Relaxed structures from a DFT study of these cases:
- a regular C-C bond near the interface of SiO2 on the polar faces of 4H-SiC (model 4)
- a regular C-C bond with added H near the interface of SiO2 on the polar faces of 4H-SiC (model 4)

They can include metastable forms and reference structures, such as a clean host or a free molecule. Learned potentials proposed many of the starting structures, and made any amorphous part.

A periodic cell (C92H9O62Si118, charge +1), relaxed in r2SCAN:
281
Lattice="11.0972 0 0 -0.4268 11.089 0 -0.2095 -0.4619 25.8273" pbc="T T T"
C 10.215 9.209 0.548
C 8.887 4.116 0.64
C 1.647 0.388 0.704
C 9.74 1.118 0.712
C 6.715 1.913 0.684
C 0.763 3.325 0.707
C 7.178 9.958 0.673
C 4.182 10.661 0.736
C 3.77 2.571 0.825
C 5.924 4.712 0.807
C 2.948 5.529 0.775
C -0.041 6.274 0.758
C 8.049 7.025 0.784
C 5.072 7.731 0.82
C 2.184 8.556 0.76
Si 6.317 0.147 1.242
Si 8.923 10.452 1.243
Si 0.355 1.603 1.333
Si 8.453 2.368 1.286
Si 2.48 3.813 1.347
Si 10.595 4.564 1.333
Si 1.682 6.784 1.297
Si 9.772 7.516 1.3
Si 0.806 9.742 1.3
Si 3.35 0.837 1.365
Si 7.631 5.298 1.365
Si 4.647 6.002 1.355
Si 6.772 8.232 1.367
Si 5.447 3.052 1.507
Si 3.844 8.967 1.505
C 6.353 0.123 3.189
C 0.37 1.595 3.228
C 8.475 2.345 3.208
C 10.605 4.553 3.234
C 1.665 6.786 3.217
C 9.768 7.519 3.214
C 0.799 9.721 3.211
C 8.916 10.456 3.174
C 3.359 0.843 3.261
C 5.479 3.057 3.346
C 2.493 3.81 3.252
C 7.629 5.289 3.262
C 4.659 6.013 3.262
C 6.779 8.248 3.256
C 3.813 8.982 3.344
Si 9.758 1.099 3.82
Si -0.05 6.287 3.84
Si 10.189 9.234 3.838
Si 7.205 9.975 3.82
Si 1.647 0.358 3.856
Si 6.781 1.83 3.866
Si 3.761 2.57 3.901
Si 0.787 3.321 3.86
Si 8.908 4.057 3.866
Si 5.928 4.796 3.903
Si 2.934 5.539 3.858
Si 8.067 7.02 3.864
Si 5.088 7.738 3.905
Si 2.079 8.494 3.875
Si 4.232 10.722 3.883
C 9.76 1.095 5.732
C -0.055 6.279 5.741
C 10.188 9.238 5.741
C 7.201 9.964 5.729
C 1.651 0.362 5.752
C 6.782 1.829 5.769
C 3.778 2.576 5.782
C 0.79 3.317 5.753
C 8.908 4.05 5.766
C 5.928 4.796 5.785
C 2.933 5.54 5.751
C 8.06 7.016 5.762
C 5.078 7.751 5.785
C 2.075 8.498 5.763
C 4.226 10.72 5.773
Si 8.058 0.58 6.313
Si 5.067 1.348 6.401
Si 2.069 2.092 6.39
Si 10.189 2.82 6.387
Si 7.203 3.562 6.399
Si 4.211 4.307 6.388
Si 1.223 5.046 6.372
Si 9.338 5.78 6.382
Si 6.352 6.522 6.405
Si 3.36 7.264 6.388
Si 0.368 8.003 6.382
Si 8.484 8.744 6.373
Si 5.5 9.483 6.395
Si 2.511 10.223 6.386
Si 10.618 10.959 6.371
H 8.277 1.731 8.132
C -0.03 -0.133 8.275
C 8.08 0.647 8.261
C 5.045 1.343 8.305
C 2.068 2.103 8.282
C 10.185 2.811 8.31
C 7.2 3.554 8.317
C 4.216 4.306 8.273
C 1.224 5.047 8.263
C 9.328 5.784 8.28
C 6.341 6.529 8.294
C 3.365 7.27 8.28
C 0.366 8.004 8.281
C 8.476 8.775 8.279
C 5.514 9.508 8.305
C 2.517 10.224 8.283
Si 1.679 0.378 8.902
Si 3.768 2.595 8.906
Si 0.8 3.342 8.925
Si 5.909 4.806 8.92
Si 2.936 5.535 8.887
Si -0.054 6.27 8.894
Si 8.043 7.022 8.9
Si 5.065 7.767 8.926
Si 2.083 8.497 8.901
Si 10.193 9.243 8.906
Si 4.207 10.705 8.95
Si 9.867 1.076 8.989
Si 6.659 1.886 9.005
Si 8.919 4.07 8.953
Si 7.204 9.966 8.964
C 1.667 0.395 10.771
C 3.79 2.581 10.777
C 0.793 3.345 10.82
C 8.923 4.069 10.849
C 5.91 4.792 10.801
C 2.94 5.52 10.754
C -0.05 6.272 10.767
C 8.04 7.021 10.766
C 5.06 7.772 10.819
C 2.084 8.498 10.779
C 10.189 9.259 10.783
C 7.215 9.999 10.844
C 9.756 1.091 10.862
C 6.773 1.846 10.86
C 4.213 10.708 10.853
Si 9.765 7.515 11.345
Si 0.383 1.615 11.435
Si 2.524 3.796 11.429
Si 7.611 5.296 11.43
Si 4.625 6.034 11.408
Si 1.668 6.753 11.368
Si 6.777 8.255 11.443
Si 0.816 9.757 11.376
Si 6.344 0.119 11.505
Si 3.368 0.885 11.45
Si 8.489 2.354 11.505
Si 5.459 3.075 11.469
Si 10.63 4.589 11.511
Si 3.76 8.978 11.497
Si 8.925 10.444 11.542
C 1.702 6.701 13.208
C 9.757 7.514 13.16
C 0.853 9.807 13.216
C 0.356 1.617 13.284
C 2.637 3.675 13.328
C 7.573 5.281 13.308
C 4.606 6.036 13.276
C 6.785 8.252 13.329
C 6.351 0.126 13.394
C 3.405 1.035 13.365
C 8.468 2.361 13.42
C 5.316 3.019 13.378
C 10.655 4.611 13.513
C 3.742 8.981 13.47
C 8.924 10.42 13.558
C 3.779 2.582 13.798
Si 8.105 7.02 13.839
Si 1.672 0.425 13.89
Si 5.819 4.783 13.914
Si 2.938 5.468 13.892
Si 5.094 7.712 13.948
Si 1.908 8.43 13.948
Si 9.785 1.115 14.021
Si 6.735 1.865 14.027
Si 0.867 3.292 13.984
Si 8.867 4.118 14.037
Si 0.009 6.483 13.955
Si 10.358 9.108 13.961
Si 4.191 10.761 13.994
Si 7.138 9.942 14.083
H 3.762 2.597 14.891
C 0.388 8.018 15.17
O 8.431 6.978 15.449
O 1.496 0.451 15.534
O 5.648 4.899 15.539
O 2.814 5.44 15.519
O 10.057 1.223 15.65
O 6.928 1.921 15.65
O 0.891 3.026 15.623
O 5.373 7.5 15.558
O 4.247 10.683 15.632
O 8.598 4.348 15.656
O 6.757 9.861 15.703
Si 0.472 1.547 16.2
H 0.39 8.072 16.251
Si 8.449 5.743 16.509
Si 5.601 6.204 16.528
Si 5.443 10.213 16.636
Si 2.885 5.498 17.134
Si 6.716 1.853 17.253
O 7.036 6.018 17.311
O 9.779 5.735 17.409
O 1.43 6.105 17.535
O 4.293 6.27 17.485
O 6.254 0.356 17.592
O 5.5 2.859 17.575
O 0.573 1.466 17.783
O 4.855 9.187 17.763
O 3.178 4.107 17.905
O 8.011 2.047 18.217
Si -0.033 6.21 18.249
O -0.366 7.767 18.575
Si 4.453 3.428 18.662
O 10.488 10.386 19.143
Si 0.233 0.877 19.247
Si 4.572 9.609 19.321
O 3.931 -0.271 19.466
O 3.739 2.28 19.496
O 0.039 5.237 19.56
Si -0.025 8.955 19.619
O 5.383 4.312 19.675
O 1.579 9.006 19.748
O 10.111 1.785 19.823
Si 8.492 1.98 19.784
O 5.958 9.977 20.004
O 1.58 0.93 20.143
Si 3.2 0.961 20.205
O 2.241 6.465 20.231
O 4.021 8.354 20.191
O 7.915 3.386 20.394
Si 2.519 8.018 20.621
O 7.939 0.763 20.717
Si 1.08 5.449 20.764
Si 6.43 3.89 20.856
O 8.262 9.282 20.935
O 10.581 8.485 21.092
Si 7.065 10.344 21.078
O 1.814 4.151 21.405
O 5.799 2.594 21.586
O 8.569 6.749 21.715
O 3.646 1.071 21.77
Si 9.154 8.257 21.793
O 6.531 5.139 21.875
O 0.391 6.17 22.041
O 2.137 8.213 22.201
Si 4.572 2.157 22.519
O 6.553 10.075 22.599
Si 7.485 6.105 22.741
Si 2.452 4.372 22.9
O 3.792 3.507 22.958
Si 1.39 7.021 23.028
O 2.619 5.954 23.299
O 6.637 7.377 23.375
O 9.187 8.555 23.403
Si 6.251 8.946 23.725
O 5.207 1.536 23.886
O 8.236 5.175 23.885
O 4.644 9.029 23.948
O 7.659 2.545 24.045
O 2.971 -0.347 24.139
O 0.999 1.433 24.106
O 10.125 3.256 24.089
O 1.479 3.932 24.09
O -0.022 10.061 24.072
O 0.337 7.466 24.179
Si 10.376 8.676 24.505
Si 8.655 3.732 24.567
Si 1.474 0.003 24.671
Si 0.477 2.848 24.684
Si 6.275 2.274 24.853
Si 3.469 9.623 24.867
O 7.045 9.466 25.047
O 5.746 3.834 25.217
O 2.459 8.325 25.201
H 9.538 0.668 25.439
H 2.775 5.078 25.512
H -0.253 5.796 25.49
H 7.803 6.559 25.52
H 3.627 2.121 25.558
H 4.8 7.274 25.554

A periodic cell (C92H9O62Si118, charge +1), relaxed in r2SCAN:
281
Lattice="11.0972 0 0 -0.4268 11.089 0 -0.2095 -0.4619 25.8273" pbc="T T T"
C 10.221 9.213 0.55
C 8.893 4.121 0.64
C 1.654 0.392 0.705
C 9.746 1.122 0.713
C 6.721 1.917 0.686
C 0.771 3.329 0.706
C 7.184 9.963 0.677
C 4.189 10.666 0.74
C 3.779 2.574 0.824
C 5.93 4.716 0.808
C 2.956 5.537 0.773
C -0.034 6.28 0.757
C 8.054 7.032 0.787
C 5.08 7.737 0.824
C 2.191 8.561 0.763
Si 6.324 0.152 1.248
Si 8.928 10.456 1.245
Si 0.361 1.607 1.331
Si 8.459 2.372 1.287
Si 2.49 3.818 1.34
Si 10.602 4.569 1.328
Si 1.689 6.789 1.297
Si 9.778 7.521 1.3
Si 0.812 9.747 1.302
Si 3.357 0.841 1.367
Si 7.637 5.304 1.364
Si 4.654 6.007 1.356
Si 6.779 8.239 1.375
Si 5.455 3.056 1.51
Si 3.851 8.972 1.509
C 6.36 0.129 3.196
C 0.375 1.599 3.226
C 8.482 2.349 3.209
C 2.507 3.816 3.246
C 10.614 4.559 3.229
C 1.672 6.791 3.218
C 9.774 7.524 3.215
C 0.805 9.726 3.212
C 8.921 10.459 3.176
C 3.365 0.847 3.263
C 5.489 3.06 3.349
C 7.635 5.295 3.261
C 4.667 6.019 3.263
C 6.786 8.257 3.264
C 3.82 8.987 3.347
Si 9.761 1.098 3.818
Si 0.802 3.327 3.839
Si -0.043 6.293 3.837
Si 10.194 9.238 3.841
Si 7.212 9.986 3.84
Si 1.653 0.361 3.856
Si 6.791 1.833 3.879
Si 3.771 2.573 3.902
Si 8.914 4.064 3.856
Si 5.935 4.8 3.904
Si 2.943 5.545 3.856
Si 8.072 7.026 3.866
Si 5.095 7.745 3.909
Si 2.086 8.5 3.877
Si 4.239 10.727 3.889
C 9.767 1.097 5.731
C 0.818 3.327 5.734
C -0.049 6.285 5.741
C 10.191 9.241 5.742
C 7.211 9.985 5.747
C 1.655 0.365 5.754
C 6.793 1.841 5.78
C 3.786 2.578 5.784
C 8.925 4.054 5.761
C 5.936 4.803 5.786
C 2.941 5.545 5.751
C 8.065 7.019 5.763
C 5.084 7.757 5.787
C 2.081 8.504 5.764
C 4.233 10.726 5.776
Si 10.228 2.818 6.295
Si 8.064 0.606 6.397
Si 5.08 1.352 6.411
Si 2.08 2.091 6.385
Si 7.212 3.57 6.4
Si 4.218 4.309 6.388
Si 1.231 5.056 6.364
Si 9.345 5.788 6.377
Si 6.355 6.528 6.408
Si 3.366 7.27 6.39
Si 0.374 8.011 6.383
Si 8.485 8.75 6.382
Si 5.508 9.489 6.404
Si 2.519 10.23 6.39
Si -0.477 10.959 6.375
H 9.077 2.718 8.005
C -0.045 -0.136 8.278
C 8.062 0.613 8.31
C 5.073 1.354 8.31
C 2.045 2.109 8.279
C 10.152 2.777 8.27
C 7.222 3.576 8.321
C 4.214 4.304 8.272
C 1.211 5.045 8.258
C 9.338 5.806 8.282
C 6.338 6.527 8.297
C 3.357 7.266 8.281
C 0.372 8.01 8.282
C 8.477 8.755 8.282
C 5.501 9.49 8.309
C 2.516 10.235 8.285
Si 1.661 0.376 8.903
Si 3.781 2.588 8.905
Si 0.808 3.359 8.932
Si 5.906 4.804 8.922
Si 2.935 5.533 8.888
Si -0.047 6.286 8.9
Si 8.033 7.038 8.905
Si 5.058 7.766 8.928
Si 2.087 8.506 8.902
Si 10.185 9.237 8.906
Si 7.204 9.977 8.947
Si 4.217 10.713 8.947
Si 9.769 1.006 8.982
Si 6.774 1.843 8.961
Si 8.867 4.185 9.023
C 1.661 0.395 10.77
C 3.785 2.579 10.773
C 0.772 3.342 10.81
C 5.905 4.79 10.803
C 2.932 5.517 10.753
C -0.053 6.275 10.77
C 8.034 7.019 10.773
C 5.053 7.767 10.822
C 2.082 8.5 10.779
C 10.184 9.257 10.785
C 9.748 1.087 10.864
C 6.777 1.848 10.85
C 8.921 4.076 10.874
C 7.207 9.984 10.85
C 4.212 10.709 10.853
Si 3.366 0.882 11.447
Si 0.369 1.603 11.43
Si 2.52 3.792 11.422
Si 7.594 5.305 11.447
Si 4.619 6.032 11.41
Si 1.667 6.757 11.37
Si 9.759 7.517 11.35
Si 6.769 8.257 11.449
Si 0.81 9.757 11.376
Si 6.349 0.12 11.498
Si 8.478 2.341 11.51
Si 5.464 3.064 11.459
Si 10.63 4.597 11.526
Si 3.76 8.98 11.497
Si 8.911 10.438 11.544
C 1.698 6.702 13.209
C 9.751 7.513 13.165
C 0.849 9.806 13.216
C 0.351 1.617 13.281
C 2.628 3.672 13.321
C 7.566 5.28 13.319
C 4.6 6.032 13.278
C 6.779 8.248 13.337
C 6.348 0.125 13.393
C 3.4 1.034 13.362
C 8.464 2.361 13.424
C 5.311 3.016 13.373
C 10.652 4.611 13.517
C 3.738 8.981 13.471
C 8.919 10.418 13.563
C 3.773 2.58 13.792
Si 8.099 7.021 13.848
Si 1.669 0.425 13.887
Si 5.809 4.777 13.917
Si 2.932 5.466 13.891
Si 1.906 8.432 13.949
Si 9.781 1.113 14.023
Si 6.729 1.863 14.027
Si 0.862 3.288 13.983
Si 8.862 4.115 14.043
Si 0.006 6.486 13.96
Si 5.088 7.71 13.951
Si 10.353 9.109 13.964
Si 4.188 10.761 13.992
Si 7.132 9.941 14.085
H 3.753 2.598 14.885
C 0.386 8.019 15.172
O 1.493 0.451 15.531
O 5.64 4.893 15.541
O 2.806 5.43 15.518
O 8.43 6.977 15.456
O 6.922 1.922 15.65
O 0.889 3.025 15.623
O 5.364 7.496 15.562
O 4.242 10.685 15.632
O 10.055 1.223 15.651
O 8.596 4.347 15.662
O 6.75 9.861 15.706
Si 0.471 1.545 16.2
H 0.39 8.074 16.254
Si 8.444 5.741 16.515
Si 5.593 6.2 16.529
Si 5.436 10.215 16.636
Si 2.877 5.491 17.133
Si 6.713 1.854 17.253
O 7.028 6.013 17.313
O 9.77 5.732 17.419
O 1.423 6.098 17.534
O 4.284 6.265 17.486
O 6.246 0.359 17.594
O 5.501 2.863 17.578
O 0.574 1.465 17.783
O 4.85 9.188 17.764
O 3.174 4.102 17.908
O 8.011 2.045 18.215
Si -0.038 6.207 18.253
O -0.367 7.765 18.577
Si 4.451 3.429 18.664
O 10.49 10.386 19.143
Si 0.234 0.876 19.247
Si 4.573 9.608 19.323
O 3.934 -0.272 19.476
O 3.741 2.279 19.498
O 0.038 5.235 19.565
Si -0.022 8.955 19.619
O 5.38 4.315 19.679
O 1.581 9.005 19.744
O 10.111 1.784 19.821
Si 8.492 1.98 19.781
O 5.963 9.973 20.004
O 1.581 0.93 20.145
Si 3.2 0.962 20.209
O 2.241 6.465 20.23
O 4.024 8.352 20.192
O 7.916 3.387 20.39
Si 2.52 8.018 20.619
O 7.938 0.765 20.716
Si 1.081 5.449 20.766
Si 6.431 3.892 20.855
O 8.268 9.286 20.937
O -0.511 8.486 21.093
Si 7.067 10.345 21.079
O 1.817 4.152 21.407
O 5.803 2.595 21.586
O 8.573 6.752 21.717
O 3.645 1.077 21.775
Si 9.158 8.26 21.795
O 6.536 5.141 21.876
O 0.394 6.17 22.044
O 2.139 8.215 22.199
Si 4.576 2.16 22.52
O 6.557 10.077 22.6
Si 7.489 6.107 22.742
Si 2.458 4.375 22.9
O 3.8 3.514 22.958
Si 1.394 7.023 23.028
O 2.624 5.957 23.3
O 6.641 7.379 23.377
O 9.192 8.558 23.405
Si 6.256 8.948 23.727
O 5.212 1.54 23.888
O 8.241 5.178 23.886
O 7.664 2.548 24.046
O 4.649 9.032 23.95
O 2.978 -0.343 24.141
O 1.002 1.435 24.105
O 10.131 3.261 24.089
O 1.488 3.933 24.092
O -0.015 10.063 24.072
O 0.343 7.47 24.181
Si 10.382 8.68 24.507
Si 8.66 3.736 24.567
Si 1.48 0.006 24.671
Si 0.483 2.851 24.683
Si 6.281 2.277 24.855
Si 3.476 9.627 24.871
O 7.048 9.469 25.05
O 5.751 3.838 25.219
O 2.466 8.33 25.204
H 9.542 0.671 25.44
H 2.783 5.091 25.51
H -0.246 5.805 25.489
H 7.805 6.569 25.523
H 3.64 2.12 25.558
H 4.812 7.282 25.559

A periodic cell (C92H9O62Si118, net moment 1 μB), relaxed in r2SCAN:
281
Lattice="11.0972 0 0 -0.4268 11.089 0 -0.2095 -0.4619 25.8273" pbc="T T T"
C 8.887 4.13 0.635
C 10.215 9.225 0.552
C 1.647 0.402 0.706
C 9.741 1.132 0.714
C 6.716 1.926 0.684
C 0.764 3.337 0.705
C 7.179 9.974 0.679
C 4.183 10.675 0.738
C 3.773 2.582 0.82
C 5.923 4.725 0.799
C 2.95 5.546 0.767
C -0.041 6.29 0.752
C 8.049 7.045 0.778
C 5.074 7.747 0.819
C 2.184 8.57 0.762
Si 6.318 0.161 1.253
Si 0.353 1.616 1.34
Si 8.454 2.381 1.292
Si 2.486 3.828 1.341
Si 10.597 4.58 1.33
Si 1.683 6.798 1.299
Si 9.772 7.531 1.303
Si 0.806 9.756 1.308
Si 8.922 10.47 1.256
Si 3.351 0.85 1.372
Si 7.628 5.316 1.356
Si 4.648 6.017 1.354
Si 6.773 8.249 1.375
Si 5.449 3.066 1.509
Si 3.844 8.98 1.511
C 6.353 0.139 3.193
C 0.369 1.61 3.23
C 8.475 2.361 3.207
C 2.503 3.826 3.238
C 10.607 4.571 3.222
C 7.624 5.309 3.243
C 1.667 6.801 3.214
C 9.768 7.536 3.211
C 0.798 9.735 3.213
C 8.916 10.476 3.184
C 3.358 0.856 3.263
C 5.482 3.07 3.343
C 4.662 6.029 3.256
C 6.78 8.27 3.259
C 3.813 8.996 3.345
Si 9.756 1.12 3.843
Si 0.798 3.342 3.846
Si -0.049 6.303 3.84
Si 10.187 9.249 3.848
Si 7.206 9.997 3.846
Si 1.645 0.372 3.864
Si 6.785 1.843 3.881
Si 3.765 2.584 3.904
Si 8.902 4.082 3.85
Si 5.93 4.81 3.902
Si 2.94 5.554 3.855
Si 8.063 7.036 3.862
Si 5.091 7.753 3.91
Si 2.079 8.508 3.881
Si 4.233 10.736 3.893
C 0.809 3.344 5.722
C 8.9 4.085 5.729
C 2.942 5.556 5.743
C -0.054 6.296 5.735
C 8.055 7.03 5.748
C 10.184 9.254 5.742
C 7.206 9.997 5.746
C 1.646 0.373 5.755
C 9.76 1.131 5.759
C 6.785 1.846 5.771
C 3.78 2.585 5.779
C 5.931 4.807 5.778
C 5.081 7.763 5.783
C 2.075 8.511 5.764
C 4.227 10.732 5.776
Si 10.199 2.885 6.335
Si 11.033 -0.111 6.385
Si 8.061 0.621 6.405
Si 5.075 1.359 6.412
Si 2.068 2.105 6.387
Si 7.213 3.573 6.4
Si 4.216 4.315 6.386
Si 1.234 5.066 6.364
Si 9.334 5.803 6.375
Si 6.352 6.53 6.406
Si 3.365 7.276 6.39
Si 0.367 8.018 6.387
Si 8.476 8.754 6.379
Si 5.504 9.494 6.409
Si 2.51 10.237 6.394
C 10.248 3.064 8.2
C 7.999 0.59 8.294
C 5.074 1.349 8.309
C 2.066 2.106 8.277
C 7.217 3.565 8.303
C 4.219 4.302 8.268
C 1.252 5.075 8.254
C 9.326 5.814 8.272
C 6.335 6.52 8.293
C 3.364 7.271 8.279
C 0.371 7.997 8.282
C 8.464 8.731 8.27
C 5.488 9.475 8.31
C 2.51 10.235 8.287
C -0.457 10.928 8.274
H 10.03 2.054 8.531
Si 1.654 0.382 8.902
Si 6.778 1.847 8.949
Si 3.787 2.581 8.898
Si 0.837 3.381 8.911
Si 8.905 4.115 8.932
Si 5.917 4.79 8.912
Si 2.949 5.541 8.881
Si -0.05 6.272 8.886
Si 8.035 7.02 8.896
Si 5.058 7.758 8.924
Si 2.082 8.501 8.899
Si 10.17 9.212 8.918
Si 4.215 10.708 8.943
Si 7.197 9.946 8.96
Si 9.599 0.486 9.188
C 1.655 0.38 10.772
C 6.778 1.831 10.847
C 3.788 2.567 10.771
C 0.788 3.329 10.808
C 8.922 4.053 10.838
C 5.908 4.774 10.798
C 2.937 5.505 10.75
C -0.051 6.254 10.762
C 8.034 7.002 10.771
C 5.052 7.75 10.822
C 2.083 8.486 10.778
C 10.194 9.222 10.804
C 9.738 1.061 10.935
C 7.187 9.956 10.871
C 4.208 10.697 10.852
Si 3.363 0.871 11.441
Si 0.369 1.597 11.424
Si 2.522 3.778 11.418
Si 7.608 5.276 11.425
Si 4.622 6.014 11.404
Si 1.666 6.739 11.36
Si 9.762 7.487 11.351
Si 0.811 9.738 11.379
Si 6.344 0.104 11.499
Si 8.476 2.337 11.504
Si 5.466 3.049 11.45
Si 10.626 4.569 11.498
Si 6.764 8.232 11.453
Si 3.76 8.965 11.49
Si 8.902 10.394 11.563
C 1.698 6.684 13.202
C 9.75 7.489 13.169
C 0.847 9.79 13.223
C 0.352 1.601 13.283
C 2.632 3.658 13.321
C 7.569 5.259 13.309
C 4.601 6.016 13.275
C 6.777 8.225 13.344
C 6.348 0.109 13.399
C 3.399 1.02 13.36
C 8.461 2.346 13.427
C 5.311 3 13.368
C 10.651 4.591 13.509
C 3.738 8.964 13.469
C 8.917 10.386 13.596
C 3.776 2.566 13.791
Si 8.098 6.997 13.842
Si 1.668 0.41 13.886
Si 5.813 4.76 13.905
Si 2.932 5.45 13.882
Si 5.085 7.692 13.947
Si 1.905 8.412 13.944
Si 9.779 1.093 14.021
Si 6.728 1.849 14.021
Si 0.862 3.274 13.974
Si 8.864 4.097 14.035
Si 0.007 6.46 13.951
Si 10.351 9.084 13.971
Si 4.185 10.746 13.987
Si 7.13 9.919 14.094
H 3.758 2.582 14.884
C 0.391 7.991 15.171
O 1.496 0.442 15.535
O 5.643 4.877 15.535
O 2.805 5.423 15.515
O 8.419 6.961 15.456
O 0.893 3.019 15.62
O 5.351 7.48 15.565
O 4.227 10.672 15.631
O 10.055 1.218 15.653
O 6.911 1.91 15.651
O 8.601 4.332 15.661
O 6.735 9.842 15.717
Si 0.472 1.54 16.191
H 0.398 8.047 16.253
Si 8.44 5.724 16.509
Si 5.591 6.181 16.522
Si 5.42 10.205 16.634
Si 2.875 5.481 17.125
Si 6.7 1.842 17.248
O 7.025 5.993 17.313
O 9.763 5.724 17.424
O 1.423 6.09 17.538
O 4.286 6.242 17.488
O 6.226 0.35 17.596
O 5.495 2.857 17.584
O 0.573 1.465 17.779
O 4.832 9.183 17.77
O 3.161 4.091 17.907
O 7.998 2.031 18.215
Si -0.042 6.202 18.247
O -0.369 7.761 18.576
Si 4.443 3.427 18.662
O 10.486 10.384 19.139
Si 0.229 0.876 19.239
Si 4.566 9.61 19.326
O 3.926 -0.271 19.487
O 3.736 2.28 19.505
O 0.033 5.238 19.567
Si -0.027 8.953 19.614
O 5.37 4.316 19.678
O 1.576 9.005 19.743
O 10.102 1.78 19.816
Si 8.482 1.977 19.777
O 5.957 9.974 20.004
O 1.572 0.931 20.145
Si 3.191 0.965 20.214
O 2.238 6.468 20.234
O 4.019 8.356 20.201
O 7.907 3.386 20.383
Si 2.514 8.022 20.622
O 7.929 0.768 20.72
Si 1.075 5.454 20.767
Si 6.424 3.895 20.851
O 8.263 9.292 20.938
O 10.579 8.489 21.089
Si 7.06 10.347 21.081
O 1.811 4.157 21.408
O 5.794 2.601 21.586
O 8.567 6.759 21.718
O 3.635 1.085 21.78
Si 9.154 8.267 21.797
O 6.533 5.147 21.867
O 0.388 6.176 22.045
O 2.13 8.221 22.2
Si 4.569 2.167 22.524
O 6.551 10.079 22.6
Si 7.483 6.112 22.741
Si 2.449 4.381 22.903
O 3.792 3.521 22.958
Si 1.385 7.031 23.032
O 2.616 5.964 23.298
O 6.632 7.384 23.373
O 9.187 8.569 23.404
Si 6.248 8.953 23.732
O 5.209 1.545 23.886
O 8.234 5.181 23.88
O 4.641 9.041 23.948
O 7.657 2.554 24.041
O 2.971 -0.335 24.141
O 0.998 1.443 24.103
O 10.124 3.265 24.084
O 1.476 3.94 24.089
O -0.02 10.072 24.071
O 0.331 7.479 24.178
Si 10.374 8.692 24.514
Si 8.654 3.739 24.569
Si 1.474 0.015 24.677
Si 0.474 2.856 24.687
Si 6.276 2.283 24.857
Si 3.468 9.636 24.874
O 7.043 9.474 25.05
O 5.743 3.844 25.209
O 2.455 8.34 25.199
H 9.538 0.679 25.441
H 2.778 5.102 25.505
H -0.253 5.815 25.485
H 7.802 6.591 25.515
H 3.631 2.123 25.554
H 4.805 7.292 25.554
